Relaxed structures from a DFT study of Zr at the Σ11 (332)[1-10] symmetric tilt grain boundary in bcc Mo

They can include metastable forms and reference structures, such as a clean host or a free molecule. Learned potentials proposed many of the starting structures, and made any amorphous part.

A periodic cell (Mo151Zr), relaxed in r2SCAN with the first 24 atoms held:
152
Lattice="8.9117 5.225 0 -8.9117 5.225 0 0 0 25.9668" pbc="T T T"
Mo 0 1.098 0.653
Mo -4.456 6.323 0.653
Mo 0 6.323 0.653
Mo 4.456 6.323 0.653
Mo -6.684 4.911 0.96
Mo -2.228 4.911 0.96
Mo 2.228 4.911 0.96
Mo 6.684 4.911 0.96
Mo -4.456 3.46 1.868
Mo 0 3.46 1.868
Mo 4.456 3.46 1.868
Mo 0 8.685 1.868
Mo 0 0.848 24.099
Mo -4.456 6.073 24.099
Mo 0 6.073 24.099
Mo 4.456 6.073 24.099
Mo -2.228 2.299 25.007
Mo 2.228 2.299 25.007
Mo -2.228 7.524 25.007
Mo 2.228 7.524 25.007
Mo -4.456 3.711 25.314
Mo 0 3.711 25.314
Mo 4.456 3.711 25.314
Mo 0 8.936 25.314
Mo -2.229 2.025 2.449
Mo 2.227 2.025 2.451
Mo -2.229 7.249 2.451
Mo 2.227 7.25 2.452
Mo 0 0.581 3.146
Mo -4.455 5.806 3.147
Mo 0.001 5.806 3.147
Mo 4.457 5.806 3.146
Mo -6.683 4.394 3.779
Mo -2.227 4.394 3.782
Mo 2.228 4.394 3.779
Mo 6.685 4.394 3.781
Mo -4.455 2.961 4.488
Mo -0.001 2.961 4.488
Mo 4.458 2.962 4.491
Mo -0.002 8.187 4.491
Mo -2.226 1.534 5.135
Mo 2.231 1.537 5.135
Mo -2.225 6.762 5.139
Mo 2.231 6.762 5.135
Mo 0.003 0.103 5.812
Mo -4.456 5.331 5.812
Mo 0.003 5.331 5.813
Mo 4.457 5.328 5.812
Mo -2.225 3.906 6.486
Mo 2.23 3.9 6.481
Mo -2.225 9.126 6.491
Mo 2.23 9.124 6.481
Mo -0.001 2.476 7.154
Mo -4.452 7.698 7.159
Mo 0.005 7.698 7.159
Mo 4.466 7.7 7.154
Mo -6.682 6.265 7.834
Mo -2.225 6.267 7.835
Mo 2.233 6.265 7.835
Mo 6.687 6.268 7.833
Mo -4.456 4.843 8.478
Mo 0.011 4.844 8.48
Mo 4.463 4.842 8.475
Mo 0.003 10.067 8.475
Mo -2.222 3.42 9.189
Mo 2.225 3.399 9.177
Mo -2.223 8.64 9.188
Mo 2.242 8.624 9.176
Mo -0.005 2.003 9.825
Mo -4.435 7.224 9.834
Mo -0.011 7.223 9.833
Mo 4.471 7.227 9.825
Mo -2.223 5.735 10.538
Mo -6.704 5.77 10.504
Mo 2.26 5.77 10.505
Mo 6.69 5.768 10.527
Mo -4.45 4.332 11.085
Mo 0.007 4.334 11.085
Mo 4.417 4.355 11.082
Mo 0.05 9.58 11.081
Mo 2.198 2.921 12.013
Mo 2.268 8.145 12.008
Mo -2.222 2.902 12.054
Mo -0.013 1.502 12.334
Mo -4.597 6.671 12.326
Mo 0.146 6.675 12.328
Mo 4.479 6.728 12.334
Zr -2.225 8.125 12.313
Mo -4.451 4.153 13.632
Mo -0.005 4.154 13.632
Mo 4.42 4.187 13.623
Mo 0.039 9.413 13.622
Mo -2.227 5.545 14
Mo -6.698 5.57 14.002
Mo 2.245 5.57 13.998
Mo 6.686 5.624 14.028
Mo -4.433 7.037 14.836
Mo -0.024 7.037 14.837
Mo 0.005 1.816 14.854
Mo 4.449 7.04 14.854
Mo 2.23 3.215 15.449
Mo -2.229 3.234 15.452
Mo 2.226 8.439 15.45
Mo -2.227 8.459 15.478
Mo -4.459 4.667 16.142
Mo 0.005 4.667 16.141
Mo 4.454 4.668 16.146
Mo 0.003 9.892 16.146
Mo -6.681 6.074 16.78
Mo -2.229 6.073 16.786
Mo 2.223 6.074 16.78
Mo 6.683 6.081 16.786
Mo 0.001 2.28 17.485
Mo -4.457 7.502 17.482
Mo 0.003 7.501 17.483
Mo 4.456 7.505 17.486
Mo -2.228 3.702 18.137
Mo 2.228 3.7 18.136
Mo -2.229 8.925 18.131
Mo 2.227 8.924 18.136
Mo -4.456 5.125 18.812
Mo 0 5.125 18.812
Mo 4.455 5.125 18.811
Mo 0.001 10.35 18.811
Mo -2.228 1.325 19.482
Mo 2.228 1.325 19.483
Mo -2.228 6.549 19.483
Mo 2.227 6.549 19.484
Mo -4.457 2.748 20.155
Mo -0.001 2.748 20.155
Mo 4.455 2.748 20.152
Mo -0.001 7.973 20.152
Mo -6.684 4.174 20.832
Mo -2.228 4.175 20.833
Mo 2.228 4.174 20.832
Mo 6.684 4.175 20.832
Mo -0.002 0.369 21.479
Mo -4.458 5.595 21.478
Mo -0.001 5.595 21.479
Mo 4.454 5.594 21.479
Mo -2.228 1.799 22.187
Mo 2.229 1.798 22.186
Mo -2.228 7.024 22.187
Mo 2.228 7.024 22.186
Mo -4.457 3.205 22.822
Mo -0.001 3.205 22.821
Mo 4.455 3.204 22.822
Mo -0.001 8.429 22.822
Mo -6.685 4.649 23.516
Mo 2.227 4.649 23.516
Mo 6.683 4.649 23.516
Mo -2.229 4.65 23.516

A periodic cell (Mo151Zr), relaxed in r2SCAN with the first 24 atoms held:
152
Lattice="8.9117 5.225 0 -8.9117 5.225 0 0 0 25.9668" pbc="T T T"
Mo 0 1.098 0.653
Mo -4.456 6.323 0.653
Mo 0 6.323 0.653
Mo 4.456 6.323 0.653
Mo -6.684 4.911 0.96
Mo -2.228 4.911 0.96
Mo 2.228 4.911 0.96
Mo 6.684 4.911 0.96
Mo -4.456 3.46 1.868
Mo 0 3.46 1.868
Mo 4.456 3.46 1.868
Mo 0 8.685 1.868
Mo 0 0.848 24.099
Mo -4.456 6.073 24.099
Mo 0 6.073 24.099
Mo 4.456 6.073 24.099
Mo -2.228 2.299 25.007
Mo 2.228 2.299 25.007
Mo -2.228 7.524 25.007
Mo 2.228 7.524 25.007
Mo -4.456 3.711 25.314
Mo 0 3.711 25.314
Mo 4.456 3.711 25.314
Mo 0 8.936 25.314
Mo -2.229 2 2.445
Mo 2.226 1.998 2.442
Mo -2.228 7.224 2.442
Mo 2.227 7.224 2.442
Mo -0.002 0.554 3.152
Mo -4.455 5.78 3.155
Mo -0.003 5.78 3.155
Mo 4.456 5.779 3.151
Mo -6.684 4.354 3.784
Mo -2.228 4.356 3.788
Mo 2.229 4.354 3.784
Mo 6.683 4.353 3.782
Mo -4.46 2.917 4.485
Mo -0.001 2.917 4.486
Mo 4.453 2.912 4.483
Mo -0.001 8.138 4.484
Mo -2.228 1.483 5.144
Mo 2.228 1.476 5.139
Mo -2.228 6.704 5.15
Mo 2.227 6.701 5.139
Mo -0.007 0.042 5.813
Mo -4.455 5.264 5.82
Mo -0.002 5.264 5.82
Mo 4.46 5.266 5.813
Mo -2.23 3.829 6.488
Mo 2.228 3.827 6.489
Mo -2.229 9.051 6.484
Mo 2.225 9.052 6.489
Mo 0.007 2.393 7.147
Mo -4.452 7.614 7.143
Mo -0.001 7.614 7.143
Mo 4.45 7.617 7.146
Mo -6.691 6.168 7.835
Mo 2.233 6.168 7.835
Mo 6.682 6.188 7.846
Mo -2.229 6.18 7.855
Mo -4.44 4.753 8.495
Mo -0.015 4.753 8.494
Mo 4.468 4.755 8.481
Mo -0.011 9.982 8.481
Mo -2.229 3.251 9.2
Mo 2.259 3.297 9.164
Mo -2.227 8.521 9.185
Mo 2.199 8.523 9.164
Mo 0 1.852 9.773
Mo -4.492 7.1 9.774
Mo 0.034 7.101 9.773
Mo 4.452 7.077 9.774
Mo -6.715 5.648 10.616
Mo 2.261 5.646 10.614
Mo 6.685 5.622 10.656
Mo -4.607 4.139 11.002
Mo 0.154 4.138 11
Mo 4.474 4.198 11.004
Zr -2.225 5.561 10.954
Mo -0.014 9.422 11.004
Mo 0.005 1.494 12.301
Mo 4.465 6.717 12.302
Mo -4.482 6.763 12.293
Mo 0.042 6.764 12.291
Mo -2.218 2.875 12.615
Mo 2.244 2.885 12.609
Mo 2.233 8.109 12.609
Mo -2.216 8.184 12.672
Mo -4.41 4.332 13.526
Mo -0.024 4.333 13.525
Mo 4.46 4.329 13.548
Mo 0.018 9.555 13.547
Mo -6.667 5.73 14.097
Mo 2.232 5.729 14.097
Mo 6.694 5.75 14.108
Mo -2.217 5.756 14.145
Mo 0.012 1.95 14.801
Mo -4.452 7.175 14.811
Mo 0.016 7.175 14.81
Mo 4.464 7.175 14.803
Mo 2.231 3.345 15.442
Mo 2.244 8.569 15.442
Mo -2.219 3.344 15.454
Mo -2.218 8.579 15.456
Mo -4.449 4.768 16.144
Mo 0.012 4.767 16.144
Mo 4.463 4.771 16.146
Mo 0.012 9.996 16.147
Mo -6.676 6.177 16.792
Mo -2.22 6.178 16.791
Mo 2.235 6.177 16.792
Mo 6.692 6.181 16.795
Mo 0.008 2.374 17.476
Mo -4.449 7.599 17.478
Mo 0.009 7.599 17.478
Mo 4.463 7.599 17.477
Mo -2.221 3.785 18.142
Mo 2.234 3.784 18.141
Mo -2.221 9.01 18.14
Mo 2.235 9.009 18.14
Mo -4.451 5.203 18.813
Mo 0.006 5.203 18.813
Mo 4.462 5.203 18.816
Mo 0.006 10.428 18.816
Mo -2.224 1.397 19.49
Mo 2.232 1.395 19.489
Mo -2.224 6.622 19.491
Mo 2.232 6.62 19.489
Mo -4.453 2.806 20.153
Mo 0.003 2.806 20.153
Mo 4.458 2.806 20.153
Mo 0.004 8.031 20.153
Mo -6.68 4.227 20.833
Mo -2.225 4.227 20.835
Mo 2.231 4.227 20.832
Mo 6.687 4.228 20.835
Mo 0.001 0.411 21.482
Mo -4.455 5.635 21.483
Mo 0.001 5.635 21.483
Mo 4.457 5.636 21.482
Mo -2.226 1.835 22.186
Mo 2.23 1.834 22.186
Mo -2.226 7.06 22.185
Mo 2.229 7.059 22.186
Mo -4.456 3.23 22.823
Mo 0.002 3.23 22.823
Mo 4.457 3.23 22.822
Mo 0.001 8.455 22.823
Mo -6.684 4.668 23.516
Mo -2.228 4.668 23.516
Mo 2.228 4.668 23.516
Mo 6.684 4.668 23.515

A periodic cell (Mo151Zr), relaxed in r2SCAN with the first 24 atoms held:
152
Lattice="8.9117 5.225 0 -8.9117 5.225 0 0 0 25.9668" pbc="T T T"
Mo 0 1.098 0.653
Mo -4.456 6.323 0.653
Mo 0 6.323 0.653
Mo 4.456 6.323 0.653
Mo -6.684 4.911 0.96
Mo -2.228 4.911 0.96
Mo 2.228 4.911 0.96
Mo 6.684 4.911 0.96
Mo -4.456 3.46 1.868
Mo 0 3.46 1.868
Mo 4.456 3.46 1.868
Mo 0 8.685 1.868
Mo 0 0.848 24.099
Mo -4.456 6.073 24.099
Mo 0 6.073 24.099
Mo 4.456 6.073 24.099
Mo -2.228 2.299 25.007
Mo 2.228 2.299 25.007
Mo -2.228 7.524 25.007
Mo 2.228 7.524 25.007
Mo -4.456 3.711 25.314
Mo 0 3.711 25.314
Mo 4.456 3.711 25.314
Mo 0 8.936 25.314
Mo 2.227 2.023 2.448
Mo -2.229 7.249 2.45
Mo 2.229 7.248 2.45
Mo -2.229 2.021 2.453
Mo 0 0.579 3.148
Mo -4.457 5.806 3.147
Mo 0.002 5.806 3.147
Mo 4.456 5.803 3.148
Mo -6.684 4.391 3.778
Mo -2.227 4.394 3.783
Mo 2.229 4.391 3.779
Mo 6.685 4.391 3.792
Mo -4.453 2.961 4.49
Mo -0.003 2.961 4.489
Mo 4.452 2.956 4.484
Mo 0.004 8.181 4.484
Mo -2.226 1.536 5.134
Mo 2.228 1.531 5.137
Mo -2.226 6.759 5.135
Mo 2.234 6.756 5.138
Mo 0.004 0.103 5.81
Mo -4.463 5.326 5.811
Mo 0.011 5.327 5.812
Mo 4.456 5.327 5.809
Mo -2.225 3.911 6.491
Mo 2.224 3.891 6.48
Mo -2.225 9.131 6.458
Mo 2.236 9.116 6.48
Mo -0.003 2.475 7.154
Mo -4.449 7.697 7.162
Mo 0.001 7.698 7.161
Mo 4.468 7.7 7.155
Mo -2.226 6.224 7.827
Mo -6.693 6.254 7.829
Mo 2.245 6.254 7.829
Mo 6.687 6.267 7.838
Mo -4.454 4.83 8.485
Mo 0.008 4.832 8.485
Mo 4.427 4.858 8.486
Mo 0.039 10.084 8.487
Mo -2.222 3.393 9.199
Mo 2.214 3.398 9.183
Mo 2.252 8.623 9.184
Zr -2.223 8.626 9.311
Mo 0.003 1.995 9.834
Mo -4.516 7.184 9.833
Mo 0.07 7.184 9.83
Mo 4.464 7.219 9.835
Mo -6.655 5.784 10.536
Mo 2.211 5.783 10.537
Mo -2.224 5.72 10.567
Mo 6.69 5.827 10.636
Mo -4.452 4.307 11.101
Mo 0.008 4.307 11.098
Mo 4.406 4.348 11.098
Mo 0.059 9.571 11.097
Mo -2.221 2.867 12.067
Mo 2.236 2.901 12.055
Mo 2.228 8.126 12.052
Mo -4.444 6.698 12.315
Mo -0.01 6.698 12.314
Mo 0.04 1.485 12.352
Mo 4.424 6.711 12.353
Mo -2.226 8.078 12.566
Mo -4.453 4.154 13.634
Mo -0.001 4.156 13.632
Mo 4.486 4.165 13.628
Mo -0.032 9.39 13.625
Mo -6.683 5.568 13.99
Mo -2.227 5.573 14.024
Mo 2.229 5.568 13.987
Mo 6.685 5.645 14.041
Mo -4.457 7.032 14.825
Mo 0.002 7.031 14.825
Mo 0.003 1.81 14.857
Mo 4.451 7.035 14.858
Mo 2.237 3.225 15.438
Mo 2.218 8.45 15.439
Mo -2.228 3.231 15.454
Mo -2.227 8.445 15.469
Mo -4.457 4.666 16.142
Mo 0.003 4.666 16.142
Mo 4.454 4.664 16.146
Mo 0.004 9.888 16.145
Mo -6.681 6.075 16.778
Mo -2.228 6.074 16.78
Mo 2.223 6.075 16.778
Mo 6.683 6.075 16.79
Mo 0.004 2.278 17.482
Mo -4.455 7.503 17.482
Mo 0.001 7.503 17.482
Mo 4.454 7.504 17.483
Mo -2.228 3.7 18.139
Mo 2.229 3.701 18.134
Mo -2.228 8.924 18.138
Mo 2.227 8.926 18.134
Mo -4.454 5.124 18.81
Mo -0.001 5.125 18.811
Mo 4.455 5.125 18.814
Mo 0.002 10.35 18.814
Mo -2.228 1.328 19.483
Mo 2.227 1.325 19.481
Mo -2.228 6.549 19.484
Mo 2.228 6.549 19.482
Mo -4.458 2.748 20.154
Mo 0.001 2.748 20.154
Mo 4.453 2.746 20.151
Mo 0.001 7.972 20.152
Mo -6.683 4.173 20.83
Mo -2.228 4.176 20.833
Mo 2.228 4.174 20.831
Mo 6.684 4.174 20.832
Mo -0.001 0.369 21.478
Mo -4.458 5.595 21.478
Mo -0.001 5.594 21.478
Mo 4.454 5.594 21.478
Mo -2.227 1.799 22.186
Mo 2.228 1.798 22.185
Mo -2.228 7.025 22.186
Mo 2.228 7.024 22.186
Mo -4.457 3.205 22.821
Mo -0.001 3.205 22.821
Mo 4.455 3.205 22.822
Mo -0.001 8.43 22.823
Mo -6.685 4.65 23.516
Mo -2.229 4.65 23.516
Mo 2.227 4.649 23.516
Mo 6.682 4.65 23.516

A periodic cell (Mo151Zr), relaxed in r2SCAN with the first 24 atoms held:
152
Lattice="8.9117 5.225 0 -8.9117 5.225 0 0 0 25.9668" pbc="T T T"
Mo 0 1.098 0.653
Mo -4.456 6.323 0.653
Mo 0 6.323 0.653
Mo 4.456 6.323 0.653
Mo -6.684 4.911 0.96
Mo -2.228 4.911 0.96
Mo 2.228 4.911 0.96
Mo 6.684 4.911 0.96
Mo -4.456 3.46 1.868
Mo 0 3.46 1.868
Mo 4.456 3.46 1.868
Mo 0 8.685 1.868
Mo 0 0.848 24.099
Mo -4.456 6.073 24.099
Mo 0 6.073 24.099
Mo 4.456 6.073 24.099
Mo -2.228 2.299 25.007
Mo 2.228 2.299 25.007
Mo -2.228 7.524 25.007
Mo 2.228 7.524 25.007
Mo -4.456 3.711 25.314
Mo 0 3.711 25.314
Mo 4.456 3.711 25.314
Mo 0 8.936 25.314
Mo -2.229 2.033 2.451
Mo 2.229 2.034 2.454
Mo -2.23 7.259 2.453
Mo 2.228 7.258 2.452
Mo -0.001 0.591 3.146
Mo -4.456 5.816 3.147
Mo 0.002 5.816 3.146
Mo 4.456 5.815 3.147
Mo -6.685 4.409 3.779
Mo -2.226 4.409 3.779
Mo 2.228 4.408 3.78
Mo 6.684 4.408 3.781
Mo -4.455 2.98 4.491
Mo 0 2.977 4.489
Mo 4.457 2.979 4.494
Mo 0.001 8.202 4.488
Mo -2.228 1.56 5.136
Mo 2.225 1.556 5.133
Mo -2.22 6.781 5.133
Mo 2.234 6.785 5.136
Mo -0.003 0.126 5.814
Mo -4.454 5.351 5.809
Mo 0.007 5.351 5.814
Mo 4.458 5.356 5.812
Mo -6.689 3.93 6.48
Mo -2.216 3.93 6.481
Mo 2.231 3.935 6.48
Mo 6.689 3.934 6.481
Mo -4.451 7.735 7.119
Mo -0.002 2.499 7.156
Mo 0.011 7.724 7.156
Mo 4.461 7.739 7.164
Mo -6.69 6.299 7.827
Mo -2.213 6.298 7.827
Mo 2.233 6.314 7.833
Mo 6.687 6.314 7.833
Mo -4.45 4.839 8.464
Mo 0.017 4.874 8.487
Mo 4.463 4.894 8.492
Mo -0.003 10.098 8.486
Mo -2.218 3.447 9.195
Mo 2.189 3.482 9.182
Mo -2.177 8.707 9.182
Mo 2.232 8.671 9.195
Mo 0 2.04 9.839
Zr -4.449 7.266 9.846
Mo 0.012 7.264 9.838
Mo 4.463 7.271 9.836
Mo -6.712 5.79 10.544
Mo -2.184 5.792 10.543
Mo 2.231 5.832 10.533
Mo 6.698 5.831 10.532
Mo -4.448 4.39 11.137
Mo -0.001 4.401 11.125
Mo 4.464 4.448 11.145
Mo 0.017 9.626 11.125
Mo -2.222 2.94 12.018
Mo 2.226 2.955 12.03
Mo -2.217 8.181 12.027
Mo 2.232 8.163 12.017
Mo -0.002 1.534 12.346
Mo 0.014 6.76 12.347
Mo 4.463 6.751 12.343
Mo -4.449 6.764 12.416
Mo -0.003 4.121 13.643
Mo -0.003 9.346 13.643
Mo -4.46 4.106 13.659
Mo 4.452 4.108 13.656
Mo -6.685 5.525 13.948
Mo -2.229 5.525 13.949
Mo 2.232 5.526 13.94
Mo 6.678 5.526 13.942
Mo -0.003 1.75 14.869
Mo -4.46 6.956 14.901
Mo -0.005 6.974 14.87
Mo 4.452 6.97 14.874
Mo -2.228 3.176 15.446
Mo 2.225 3.177 15.449
Mo -2.231 8.402 15.449
Mo 2.222 8.401 15.446
Mo 0 4.626 16.14
Mo 4.454 4.624 16.146
Mo -0.003 9.851 16.14
Mo -4.458 4.619 16.15
Mo -6.691 6.033 16.781
Mo -2.229 6.034 16.782
Mo 2.223 6.035 16.778
Mo 6.681 6.034 16.778
Mo -0.002 2.242 17.486
Mo -4.457 7.468 17.501
Mo -0.001 7.467 17.486
Mo 4.454 7.465 17.488
Mo -2.229 3.665 18.134
Mo 2.224 3.666 18.134
Mo -2.229 8.89 18.134
Mo 2.223 8.89 18.134
Mo -4.458 5.093 18.813
Mo -0.001 5.095 18.81
Mo 4.454 5.097 18.811
Mo -0.002 10.32 18.81
Mo -6.688 6.522 19.485
Mo -2.228 6.521 19.485
Mo 2.226 6.522 19.482
Mo 6.682 6.522 19.482
Mo -4.458 2.724 20.155
Mo -0.002 2.724 20.155
Mo 4.454 2.724 20.155
Mo -0.002 7.949 20.155
Mo -6.685 4.154 20.831
Mo -2.228 4.154 20.831
Mo 2.227 4.154 20.831
Mo 6.683 4.154 20.831
Mo -0.003 0.353 21.479
Mo -4.458 5.578 21.48
Mo -0.002 5.578 21.48
Mo 4.454 5.578 21.479
Mo -2.228 1.785 22.187
Mo 2.228 1.785 22.187
Mo -2.228 7.01 22.187
Mo 2.228 7.01 22.187
Mo -4.457 3.195 22.821
Mo -0.001 3.196 22.821
Mo 4.454 3.195 22.821
Mo -0.002 8.421 22.821
Mo -6.685 4.642 23.517
Mo -2.229 4.642 23.517
Mo 2.227 4.642 23.517
Mo 6.683 4.642 23.517

A periodic cell (Mo151Zr), relaxed in r2SCAN with the first 24 atoms held:
152
Lattice="8.9117 5.225 0 -8.9117 5.225 0 0 0 25.9668" pbc="T T T"
Mo 0 1.098 0.653
Mo -4.456 6.323 0.653
Mo 0 6.323 0.653
Mo 4.456 6.323 0.653
Mo -6.684 4.911 0.96
Mo -2.228 4.911 0.96
Mo 2.228 4.911 0.96
Mo 6.684 4.911 0.96
Mo -4.456 3.46 1.868
Mo 0 3.46 1.868
Mo 4.456 3.46 1.868
Mo 0 8.685 1.868
Mo 0 0.848 24.099
Mo -4.456 6.073 24.099
Mo 0 6.073 24.099
Mo 4.456 6.073 24.099
Mo -2.228 2.299 25.007
Mo 2.228 2.299 25.007
Mo -2.228 7.524 25.007
Mo 2.228 7.524 25.007
Mo -4.456 3.711 25.314
Mo 0 3.711 25.314
Mo 4.456 3.711 25.314
Mo 0 8.936 25.314
Mo 2.227 2.035 2.45
Mo -2.229 2.034 2.452
Mo -2.228 7.261 2.45
Mo 2.228 7.259 2.452
Mo 0 0.592 3.145
Mo -4.456 5.817 3.146
Mo 0 5.817 3.145
Mo 4.456 5.816 3.145
Mo -6.683 4.411 3.779
Mo -2.229 4.411 3.778
Mo 2.229 4.411 3.783
Mo 6.683 4.411 3.782
Mo -4.456 2.98 4.489
Mo 0 2.981 4.487
Mo 4.456 2.981 4.489
Mo 0.001 8.205 4.487
Mo -2.227 1.559 5.135
Mo 2.229 1.562 5.133
Mo -2.224 6.786 5.134
Mo 2.231 6.785 5.134
Mo 0.002 0.131 5.812
Mo -4.454 5.358 5.814
Mo 0.001 5.356 5.812
Mo 4.458 5.356 5.818
Mo -6.677 3.938 6.482
Mo -2.228 3.937 6.481
Mo 2.228 3.933 6.48
Mo 6.689 3.933 6.48
Mo 0.002 2.507 7.154
Mo -4.452 7.735 7.156
Mo 0.007 7.732 7.154
Mo 4.46 7.736 7.156
Mo -6.687 6.311 7.827
Mo -2.218 6.311 7.827
Mo 2.233 6.313 7.825
Mo 6.687 6.313 7.827
Mo -4.45 4.896 8.485
Mo -0.001 4.879 8.476
Mo 4.462 4.893 8.463
Mo 0.011 10.103 8.476
Mo -2.224 3.468 9.178
Mo 2.229 3.458 9.188
Mo -2.218 8.682 9.189
Mo 2.236 8.693 9.178
Mo -0.002 2.038 9.822
Mo -4.451 7.247 9.816
Mo 0.014 7.263 9.822
Mo 4.461 7.287 9.847
Mo -6.68 5.825 10.519
Mo -2.218 5.825 10.52
Mo 2.184 5.876 10.503
Mo 6.74 5.876 10.504
Mo -4.449 4.417 11.108
Mo -0.003 4.398 11.115
Mo 0.017 9.622 11.114
Zr 4.462 4.421 11.191
Mo 2.184 2.905 12.01
Mo -2.21 2.97 11.992
Mo -2.177 8.13 12.008
Mo 2.219 8.195 11.994
Mo 0.007 1.522 12.34
Mo 0.004 6.747 12.34
Mo -4.45 6.739 12.352
Mo 4.461 6.849 12.387
Mo -4.457 4.096 13.636
Mo 0.002 4.116 13.636
Mo -0.006 9.342 13.635
Mo 4.453 4.068 13.755
Mo -6.69 5.51 13.948
Mo -2.223 5.511 13.948
Mo 2.251 5.508 13.882
Mo 6.66 5.508 13.886
Mo -0.003 1.744 14.867
Mo -4.459 6.928 14.891
Mo -0.003 6.969 14.867
Mo 4.452 6.956 14.909
Mo -2.231 3.164 15.441
Mo 2.228 8.39 15.44
Mo 2.214 3.162 15.452
Mo -2.217 8.387 15.451
Mo -4.457 4.612 16.147
Mo 0.001 4.62 16.134
Mo -0.002 9.844 16.134
Mo 4.455 4.612 16.164
Mo -6.691 6.022 16.78
Mo -2.226 6.022 16.78
Mo 2.218 6.026 16.778
Mo 6.688 6.026 16.779
Mo -0.002 2.235 17.485
Mo -4.456 7.453 17.494
Mo 0.001 7.46 17.484
Mo 4.455 7.455 17.491
Mo -2.227 3.657 18.131
Mo 2.223 3.657 18.135
Mo -2.227 8.882 18.134
Mo 2.223 8.882 18.132
Mo -4.457 5.086 18.812
Mo -0.002 5.089 18.809
Mo 4.455 5.089 18.821
Mo 0 10.314 18.809
Mo -6.686 6.516 19.484
Mo -2.228 6.516 19.483
Mo 2.225 6.516 19.483
Mo 6.684 6.516 19.483
Mo -4.457 2.72 20.158
Mo -0.002 2.719 20.155
Mo 4.455 2.718 20.157
Mo -0.001 7.944 20.155
Mo -6.685 4.149 20.83
Mo -2.228 4.149 20.831
Mo 2.226 4.15 20.832
Mo 6.685 4.15 20.832
Mo -0.002 0.349 21.479
Mo -4.458 5.574 21.48
Mo -0.002 5.575 21.478
Mo 4.454 5.575 21.478
Mo -2.227 1.782 22.187
Mo 2.228 1.781 22.186
Mo -2.228 7.007 22.187
Mo 2.228 7.008 22.188
Mo -4.457 3.194 22.82
Mo -0.002 3.193 22.821
Mo 4.454 3.193 22.821
Mo -0.001 8.418 22.822
Mo -6.685 4.64 23.517
Mo -2.229 4.64 23.517
Mo 2.227 4.639 23.515
Mo 6.683 4.64 23.516
